Relaxed point defects in BaAu2Zn3 (C2/m)

Each is one defect in a periodic cell, named by the atoms that it adds and removes. Nearby atoms may have rearranged, and its site needn't be the most stable one. Unless it was free, the lattice is the bulk crystal's, which may come from another functional.

One interstitial F atom (Au24Ba12FZn36), relaxed in r2SCAN with the lattice free:
73
Lattice="-15.8336 0 0.228 11.2699 -6.6739 -7.6409 -22.5399 -0.0001 15.2818" pbc="T T T"
Zn 2.256 -4.454 -4.886
Zn -7.193 -4.487 -4.763
Au -0.64 -4.464 -4.535
Zn -3.174 -4.462 -3.96
Zn -9.346 -4.435 -3.237
Au 3.963 -4.444 -2.79
Zn 1.121 -4.47 -2.531
Zn -5.286 -4.437 -2.414
Au 0.425 -2.229 -1.34
Au -7.572 -4.45 -1.241
Ba -2.102 -4.449 -0.57
Ba -10.137 -2.138 -0.486
Ba -5.814 -2.217 0.757
Ba -13.72 -4.457 0.926
Ba -13.692 -0.011 0.962
Au -8.33 -4.434 1.497
Au -8.276 -0.011 1.59
Au -16.188 -2.245 1.661
Zn -10.62 -4.435 2.683
Zn -9.013 -2.241 2.755
Zn -16.877 -4.46 2.909
Zn -18.463 -2.208 2.878
Zn -16.869 -0.011 2.901
Au -19.775 -4.443 3.016
Zn -10.489 -0.011 3.035
Au -11.91 -2.231 3.106
Au -19.827 -0.011 3.105
Zn -6.457 -4.383 3.448
Zn -6.502 -0.011 3.551
Zn -14.444 -2.233 3.681
Zn -12.682 -4.497 4.346
Zn -20.616 -2.261 4.404
Zn -12.74 -0.011 4.375
Zn -8.672 -4.485 4.861
Au -7.307 -2.251 4.851
Au -15.207 -4.472 5.011
Au -15.256 -0.011 5.038
Zn -10.149 -2.225 5.11
Zn -18.178 -4.472 5.169
Zn -16.556 -2.258 5.227
Zn -18.139 -0.011 5.185
Zn -8.563 -0.011 5.209
Au -10.845 -4.466 6.301
Au -10.888 -0.011 6.333
Au -18.842 -2.246 6.4
Ba -13.372 -2.246 7.07
Ba -21.301 -0.011 7.126
Ba -21.407 -4.558 7.155
Ba -17.084 -4.478 8.398
Ba -17.106 -0.011 8.434
Ba -24.99 -2.238 8.567
Au -19.6 -2.261 9.138
Au -27.458 -4.451 9.302
Au -27.445 -0.011 9.312
Zn -21.89 -2.26 10.324
Zn -20.404 -0.011 10.3
Zn -29.738 -0.011 10.444
Zn -28.147 -2.235 10.55
Au -23.172 -0.011 10.614
Au -31.044 -2.253 10.657
Zn -17.727 -2.312 11.089
Zn -25.682 -0.011 11.313
Zn -23.952 -2.199 11.987
Zn -31.81 -0.011 12.001
Au -18.546 -0.011 12.11
Zn -19.942 -2.211 12.502
Au -26.477 -2.223 12.652
Zn -21.453 -0.011 12.713
Zn -29.448 -2.223 12.81
Zn -27.838 -0.011 12.819
Au -30.118 -0.011 14.061
Ba -24.629 -0.011 14.716
F -33.904 -0.011 15.381
